Relaxed structures from a DFT study of Ni on W's site at the 1/2⟨111⟩ edge dislocation in W (Im-3m)

They can include metastable forms and reference structures, such as a clean host or a free molecule. Learned potentials proposed many of the starting structures, and made any amorphous part.

The defect in the dipole's cell (NiW608), relaxed in PBEsol with the first 427 atoms held:
609
Lattice="39.8148 0 0 0.4843 31.2347 -2.5757 0 0 7.7272" pbc="T T T"
W 0.711 15.689 -1.291
W 3.355 15.82 -1.294
W 16.659 15.759 -1.286
W 6.01 15.929 -1.294
W 14.012 15.882 -1.284
W 8.679 15.984 -1.291
W 11.351 15.967 -1.287
W 0.592 20.234 -1.29
W 3.272 20.339 -1.292
W 16.762 20.297 -1.286
W 5.967 20.417 -1.292
W 11.377 20.444 -1.288
W 14.076 20.389 -1.286
W 8.672 20.455 -1.29
W 0.388 24.712 -1.285
W 3.152 24.807 -1.289
W 16.925 24.777 -1.291
W 5.909 24.88 -1.291
W 8.663 24.918 -1.29
W 11.415 24.911 -1.289
W 14.168 24.861 -1.289
W 22.781 28.905 -1.29
W 19.92 29.047 -1.291
W 37.164 28.962 -1.287
W 40.011 29.091 -1.287
W 3.028 29.21 -1.289
W 17.08 29.177 -1.29
W 5.849 29.31 -1.29
W 14.257 29.289 -1.29
W 8.653 29.368 -1.291
W 11.45 29.361 -1.29
W 5.374 9.097 -0.057
W 7.901 9.272 -0.063
W 0.574 0.068 -0.001
W 17.627 0.074 -0.002
W 3.426 0.197 -0.001
W 14.772 0.211 -0.003
W 6.273 0.311 -0.003
W 11.928 0.324 0
W 9.102 0.365 -0.002
W 26.237 4.12 -0.001
W 29.012 4.095 0
W 31.789 4.123 0.001
W 23.455 4.192 0
W 34.573 4.195 0
W 20.657 4.295 0.002
W 37.372 4.295 -0.003
W 0.37 4.408 -0.006
W 17.84 4.415 0.005
W 3.21 4.536 -0.01
W 14.991 4.553 0.006
W 6.105 4.687 -0.01
W 12.079 4.715 -0.001
W 9.093 4.819 0
W 23.569 8.638 -0.002
W 26.292 8.576 -0.002
W 29.019 8.553 -0.001
W 31.748 8.574 0.001
W 34.474 8.634 0.002
W 20.855 8.729 0.001
W 37.193 8.722 -0.002
W 18.154 8.838 0.008
W 39.901 8.827 -0.008
W 2.76 8.949 -0.023
W 15.489 8.968 0.026
W 10.375 9.293 0.041
W 18.364 13.384 -0.001
W 39.701 13.363 0
W 2.523 13.502 -0.004
W 15.731 13.528 0.002
W 5.157 13.643 -0.005
W 7.801 13.742 -0.004
W 13.098 13.666 0.002
W 10.452 13.753 0
W 2.43 18.047 -0.005
W 5.097 18.148 -0.005
W 15.82 18.071 0.002
W 7.779 18.21 -0.003
W 10.468 18.217 0
W 13.151 18.166 0.002
W 2.308 22.552 -0.002
W 5.031 22.632 -0.004
W 15.933 22.578 -0.001
W 7.758 22.681 -0.003
W 10.486 22.687 -0.001
W 13.212 22.651 0
W 18.875 26.91 -0.005
W 39.164 26.873 0.003
W 2.158 26.983 0
W 16.072 27.02 -0.002
W 4.952 27.076 -0.002
W 7.733 27.134 -0.003
W 10.508 27.145 -0.002
W 13.285 27.104 -0.001
W 27.611 30.897 -0.001
W 30.434 30.887 0.001
W 24.773 30.992 0
W 33.269 30.965 0
W 21.919 31.124 0
W 36.119 31.087 -0.002
W 38.972 31.217 -0.001
W 12.895 9.13 0.063
W 7.845 6.914 1.249
W 25.276 1.925 1.288
W 28.078 1.872 1.288
W 30.875 1.887 1.288
W 22.458 2.027 1.288
W 33.685 1.962 1.288
W 36.509 2.071 1.286
W 19.623 2.152 1.289
W 39.346 2.193 1.285
W 2.385 2.325 1.284
W 16.77 2.29 1.288
W 13.895 2.44 1.286
W 5.261 2.468 1.286
W 8.141 2.579 1.282
W 11.014 2.568 1.288
W 28.098 6.325 1.287
W 30.85 6.332 1.288
W 22.591 6.436 1.289
W 25.346 6.362 1.287
W 33.605 6.383 1.288
W 19.829 6.534 1.292
W 36.365 6.465 1.286
W 17.058 6.646 1.3
W 39.13 6.564 1.281
W 2.091 6.674 1.271
W 4.908 6.789 1.259
W 14.248 6.765 1.31
W 11.331 6.902 1.325
W 36.219 10.936 1.29
W 20.054 11.022 1.287
W 38.894 11.047 1.287
W 17.401 11.149 1.293
W 1.731 11.175 1.279
W 4.355 11.326 1.27
W 14.775 11.3 1.302
W 6.958 11.479 1.267
W 9.565 11.543 1.288
W 12.173 11.461 1.306
W 1.592 15.734 1.284
W 17.539 15.714 1.289
W 14.896 15.844 1.292
W 4.239 15.86 1.281
W 12.24 15.945 1.29
W 6.899 15.955 1.283
W 9.57 15.986 1.287
W 1.483 20.271 1.284
W 17.653 20.261 1.288
W 4.169 20.369 1.283
W 6.868 20.435 1.285
W 12.278 20.431 1.289
W 14.973 20.361 1.29
W 9.574 20.457 1.287
W 1.309 24.746 1.289
W 17.845 24.745 1.283
W 4.072 24.835 1.286
W 15.086 24.836 1.286
W 6.828 24.898 1.285
W 9.58 24.921 1.286
W 12.332 24.899 1.287
W 35.253 28.87 1.289
W 20.871 29.001 1.285
W 38.115 29.006 1.289
W 1.141 29.131 1.288
W 18.025 29.135 1.285
W 3.97 29.246 1.286
W 6.786 29.336 1.285
W 12.383 29.343 1.285
W 15.196 29.255 1.286
W 9.586 29.374 1.285
W 3.644 8.994 2.544
W 6.228 9.16 2.504
W 8.746 9.3 2.54
W 18.579 0.028 2.575
W 1.525 0.112 2.575
W 4.377 0.238 2.574
W 15.724 0.166 2.573
W 7.218 0.338 2.571
W 12.874 0.291 2.574
W 10.042 0.362 2.574
W 27.163 4.106 2.575
W 29.937 4.099 2.576
W 32.716 4.143 2.576
W 24.384 4.164 2.575
W 35.505 4.226 2.575
W 21.591 4.258 2.577
W 38.308 4.331 2.572
W 1.313 4.449 2.568
W 18.781 4.373 2.579
W 15.946 4.505 2.583
W 4.167 4.583 2.566
W 7.089 4.737 2.574
W 13.058 4.661 2.581
W 10.076 4.81 2.566
W 24.476 8.614 2.573
W 27.2 8.563 2.574
W 29.928 8.555 2.576
W 32.656 8.59 2.577
W 21.758 8.696 2.575
W 35.381 8.661 2.577
W 19.052 8.8 2.581
W 38.098 8.755 2.572
W 0.982 8.865 2.564
W 16.375 8.921 2.593
W 13.754 9.07 2.625
W 11.222 9.255 2.642
W 19.244 13.339 2.574
W 0.766 13.408 2.574
W 16.608 13.479 2.577
W 3.401 13.55 2.571
W 13.976 13.623 2.578
W 6.037 13.683 2.571
W 11.336 13.732 2.577
W 8.685 13.758 2.573
W 0.66 17.966 2.572
W 16.705 18.033 2.577
W 3.317 18.084 2.57
W 14.043 18.138 2.578
W 5.99 18.174 2.571
W 8.675 18.219 2.573
W 11.364 18.205 2.576
W 0.498 22.487 2.577
W 16.838 22.548 2.574
W 3.215 22.581 2.572
W 14.12 22.63 2.576
W 5.939 22.653 2.572
W 8.667 22.688 2.573
W 11.395 22.68 2.575
W 37.282 26.793 2.581
W 19.814 26.871 2.57
W 40.102 26.911 2.577
W 3.09 27.016 2.574
W 17.005 26.986 2.572
W 5.88 27.1 2.573
W 8.658 27.144 2.573
W 11.433 27.137 2.574
W 14.212 27.08 2.574
W 28.553 30.881 2.576
W 31.377 30.904 2.578
W 25.72 30.953 2.575
W 34.218 31.004 2.575
W 22.871 31.078 2.576
W 37.07 31.13 2.574
W 20.015 31.216 2.575
W 3.022 6.712 3.841
W 5.87 6.835 3.829
W 5.223 11.382 3.842
W 7.826 11.514 3.846
W 26.212 1.9 3.864
W 29.01 1.869 3.864
W 31.81 1.906 3.864
W 23.399 1.989 3.863
W 34.625 1.996 3.863
W 20.57 2.109 3.864
W 37.454 2.111 3.861
W 0.48 2.236 3.86
W 17.724 2.243 3.864
W 3.342 2.372 3.86
W 14.856 2.39 3.862
W 6.223 2.512 3.862
W 11.973 2.532 3.86
W 9.099 2.584 3.859
W 26.263 6.345 3.862
W 29.015 6.322 3.863
W 31.768 6.345 3.864
W 23.51 6.408 3.863
W 34.524 6.407 3.863
W 20.75 6.499 3.866
W 37.286 6.497 3.86
W 0.238 6.599 3.854
W 17.984 6.607 3.872
W 15.193 6.724 3.884
W 8.96 6.919 3.85
W 12.319 6.864 3.899
W 20.943 10.983 3.861
W 37.113 10.971 3.865
W 18.283 11.105 3.866
W 39.78 11.088 3.86
W 2.609 11.222 3.852
W 15.648 11.246 3.874
W 13.041 11.413 3.883
W 10.437 11.53 3.874
W 39.646 15.643 3.862
W 18.419 15.668 3.863
W 2.473 15.778 3.858
W 15.778 15.802 3.867
W 5.124 15.897 3.857
W 13.127 15.916 3.867
W 7.788 15.974 3.86
W 10.46 15.981 3.864
W 2.377 20.306 3.859
W 15.868 20.331 3.865
W 5.068 20.395 3.859
W 7.77 20.447 3.861
W 13.178 20.412 3.865
W 10.476 20.453 3.863
W 18.767 24.71 3.857
W 39.28 24.678 3.868
W 2.231 24.778 3.863
W 16.005 24.808 3.861
W 4.99 24.859 3.861
W 7.746 24.911 3.861
W 10.498 24.919 3.862
W 13.25 24.882 3.862
W 36.209 28.917 3.865
W 21.824 28.954 3.861
W 39.063 29.049 3.864
W 18.971 29.092 3.86
W 2.086 29.171 3.863
W 16.137 29.217 3.861
W 4.91 29.28 3.861
W 13.319 29.319 3.861
W 7.72 29.356 3.861
W 10.518 29.371 3.861
W 16.676 0.12 5.149
W 5.325 0.277 5.149
W 13.822 0.253 5.149
W 8.161 0.356 5.148
W 36.438 4.259 5.149
W 39.246 4.369 5.146
W 2.259 4.491 5.142
W 5.133 4.634 5.141
W 11.078 4.768 5.137
W 25.384 8.593 5.149
W 39.001 8.79 5.146
W 1.873 8.905 5.135
W 4.513 9.043 5.108
W 7.064 9.223 5.073
W 1.645 13.455 5.149
W 4.278 13.598 5.146
W 6.918 13.717 5.147
W 1.544 18.008 5.147
W 4.206 18.118 5.146
W 6.884 18.195 5.147
W 17.742 22.515 5.148
W 4.122 22.608 5.147
W 6.848 22.669 5.148
W 20.755 26.829 5.144
W 17.939 26.949 5.147
W 6.806 27.119 5.148
W 9.583 27.148 5.149
W 15.141 27.052 5.149
W 39.438 0.025 5.15
W 2.475 0.155 5.151
W 10.984 0.347 5.151
W 25.311 4.14 5.151
W 28.088 4.098 5.151
W 30.863 4.108 5.152
W 22.524 4.224 5.152
W 33.644 4.167 5.151
W 19.72 4.334 5.154
W 16.896 4.459 5.158
W 14.028 4.606 5.156
W 8.095 4.783 5.159
W 28.11 8.556 5.15
W 30.838 8.562 5.152
W 33.565 8.611 5.153
W 22.663 8.666 5.15
W 36.287 8.69 5.151
W 19.952 8.763 5.154
W 17.263 8.878 5.163
W 14.616 9.017 5.187
W 12.057 9.2 5.225
W 9.556 9.3 5.156
W 38.819 13.319 5.152
W 17.486 13.431 5.151
W 14.854 13.577 5.154
W 12.218 13.703 5.154
W 9.568 13.762 5.15
W 17.589 17.992 5.153
W 14.932 18.106 5.154
W 9.572 18.221 5.15
W 12.259 18.189 5.153
W 1.403 22.52 5.151
W 15.027 22.606 5.151
W 9.577 22.69 5.15
W 12.304 22.668 5.151
W 38.225 26.834 5.155
W 1.223 26.947 5.152
W 4.022 27.047 5.15
W 12.358 27.123 5.15
W 26.667 30.92 5.15
W 29.493 30.878 5.151
W 32.322 30.931 5.152
W 23.822 31.034 5.152
W 35.168 31.045 5.15
W 20.968 31.17 5.151
W 38.021 31.173 5.15
W 27.145 1.883 6.44
W 29.943 1.875 6.44
W 32.746 1.932 6.439
W 24.338 1.955 6.439
W 35.567 2.032 6.438
W 21.515 2.067 6.44
W 18.675 2.197 6.44
W 38.399 2.151 6.436
W 1.431 2.28 6.436
W 15.814 2.339 6.439
W 4.301 2.42 6.437
W 12.933 2.49 6.436
W 7.182 2.55 6.436
W 10.057 2.582 6.439
W 27.181 6.332 6.438
W 29.933 6.325 6.439
W 24.428 6.383 6.439
W 32.686 6.362 6.44
W 35.444 6.435 6.438
W 21.671 6.467 6.441
W 38.208 6.53 6.435
W 1.163 6.636 6.426
W 18.907 6.569 6.446
W 3.961 6.749 6.413
W 6.849 6.882 6.393
W 21.835 10.947 6.436
W 38.005 11.008 6.439
W 0.849 11.131 6.433
W 19.167 11.063 6.44
W 16.523 11.196 6.447
W 3.483 11.273 6.424
W 6.089 11.435 6.417
W 8.694 11.537 6.429
W 16.128 6.685 6.456
W 13.293 6.811 6.466
W 10.273 6.922 6.451
W 13.906 11.357 6.457
W 11.304 11.501 6.455
W 19.3 15.623 -1.289
W 27.315 19.738 -1.345
W 29.899 19.713 -1.284
W 32.495 19.807 -1.259
W 24.702 19.889 -1.309
W 22.082 20.05 -1.301
W 35.105 19.97 -1.273
W 37.744 20.112 -1.282
W 19.434 20.182 -1.291
W 28.309 24.299 -1.311
W 25.303 24.43 -1.317
W 34.631 24.493 -1.262
W 22.47 24.559 -1.307
W 37.43 24.605 -1.277
W 19.69 24.673 -1.297
W 28.538 28.657 -1.29
W 31.41 28.689 -1.286
W 25.664 28.752 -1.287
W 34.292 28.82 -1.287
W 31.731 24.352 -1.246
W 26.549 22.041 -0.087
W 29.024 13.024 0
W 23.666 13.141 -0.004
W 26.338 13.059 -0.004
W 31.711 13.051 0.003
W 34.388 13.127 0.003
W 37.051 13.236 0.003
W 21.008 13.254 -0.003
W 26.386 17.547 -0.002
W 29.028 17.486 0.001
W 31.673 17.531 0.004
W 34.311 17.647 0.007
W 23.75 17.671 -0.007
W 21.116 17.816 -0.003
W 36.947 17.789 0.003
W 18.474 17.95 0.001
W 39.591 17.923 -0.002
W 29.043 21.931 -0.008
W 23.989 22.229 -0.043
W 34.076 22.199 0.048
W 36.718 22.337 0.017
W 21.339 22.366 -0.016
W 18.646 22.48 -0.005
W 39.408 22.451 0.004
W 27.521 26.469 0.01
W 30.492 26.451 -0.01
W 24.571 26.636 -0.006
W 33.456 26.604 0.006
W 21.701 26.784 -0.009
W 36.334 26.75 0.008
W 31.526 22.014 0.091
W 25.419 10.833 1.284
W 28.12 10.793 1.286
W 30.826 10.797 1.288
W 33.527 10.85 1.291
W 22.729 10.915 1.284
W 25.477 15.339 1.286
W 28.135 15.267 1.286
W 30.809 15.266 1.288
W 22.822 15.445 1.281
W 33.469 15.351 1.295
W 36.121 15.467 1.292
W 20.18 15.578 1.285
W 38.764 15.6 1.288
W 28.165 19.724 1.284
W 30.749 19.722 1.344
W 25.57 19.832 1.26
W 33.363 19.86 1.31
W 22.958 19.999 1.274
W 35.981 20.021 1.302
W 20.318 20.14 1.282
W 38.627 20.154 1.291
W 29.62 24.302 1.304
W 26.286 24.376 1.252
W 32.723 24.403 1.321
W 23.405 24.52 1.263
W 35.57 24.53 1.309
W 20.614 24.636 1.277
W 38.356 24.642 1.296
W 26.624 28.71 1.288
W 29.496 28.655 1.29
W 32.369 28.727 1.287
W 23.741 28.853 1.287
W 27.378 21.978 2.503
W 24.849 22.18 2.518
W 27.233 13.041 2.573
W 29.92 13.028 2.577
W 24.555 13.11 2.571
W 32.606 13.07 2.579
W 21.892 13.214 2.572
W 35.278 13.16 2.579
W 37.935 13.277 2.577
W 27.285 17.542 2.588
W 29.914 17.481 2.573
W 24.631 17.625 2.57
W 32.551 17.567 2.586
W 35.189 17.695 2.583
W 21.995 17.768 2.571
W 37.828 17.835 2.577
W 19.357 17.905 2.575
W 29.847 21.9 2.64
W 34.942 22.247 2.611
W 22.227 22.322 2.555
W 19.548 22.444 2.568
W 37.61 22.377 2.587
W 28.518 26.425 2.584
W 31.502 26.499 2.575
W 25.54 26.58 2.568
W 22.651 26.739 2.567
W 34.425 26.657 2.583
W 32.351 22.08 2.654
W 26.452 19.79 3.834
W 23.838 19.948 3.845
W 27.267 24.331 3.833
W 24.35 24.478 3.838
W 21.54 24.598 3.849
W 26.318 10.815 3.861
W 29.022 10.788 3.863
W 31.727 10.811 3.865
W 23.623 10.883 3.86
W 34.426 10.875 3.867
W 26.36 15.303 3.858
W 29.027 15.262 3.863
W 31.695 15.291 3.869
W 23.704 15.405 3.857
W 34.354 15.386 3.869
W 21.06 15.533 3.86
W 37.002 15.51 3.866
Ni 29.032 19.563 3.861
W 31.612 19.768 3.894
W 34.226 19.918 3.884
W 21.205 20.096 3.855
W 36.857 20.068 3.872
W 18.546 20.221 3.862
W 39.514 20.194 3.864
W 30.74 24.313 3.884
W 33.682 24.45 3.892
W 36.502 24.567 3.879
W 27.582 28.672 3.861
W 30.452 28.66 3.868
W 24.701 28.803 3.863
W 33.332 28.772 3.864
W 28.129 13.031 5.15
W 25.445 13.08 5.147
W 22.778 13.176 5.147
W 20.126 13.296 5.149
W 30.773 17.528 5.14
W 25.509 17.587 5.141
W 22.873 17.721 5.145
W 20.236 17.861 5.15
W 28.227 21.909 5.078
W 25.721 22.114 5.08
W 23.117 22.276 5.121
W 20.446 22.405 5.14
W 29.501 26.413 5.147
W 26.516 26.525 5.149
W 23.606 26.69 5.144
W 30.817 13.035 5.153
W 33.498 13.098 5.155
W 36.166 13.197 5.154
W 28.143 17.488 5.156
W 33.43 17.603 5.157
W 36.068 17.742 5.156
W 38.707 17.879 5.151
W 30.693 21.953 5.218
W 33.217 22.15 5.216
W 35.831 22.292 5.174
W 38.507 22.414 5.159
W 32.483 26.55 5.159
W 35.382 26.705 5.159
W 27.218 10.8 6.438
W 29.923 10.791 6.44
W 32.628 10.827 6.442
W 24.52 10.857 6.435
W 35.323 10.905 6.442
W 27.244 15.274 6.439
W 29.917 15.263 6.442
W 32.579 15.325 6.441
W 24.588 15.368 6.432
W 35.238 15.425 6.446
W 21.94 15.488 6.434
W 37.883 15.554 6.441
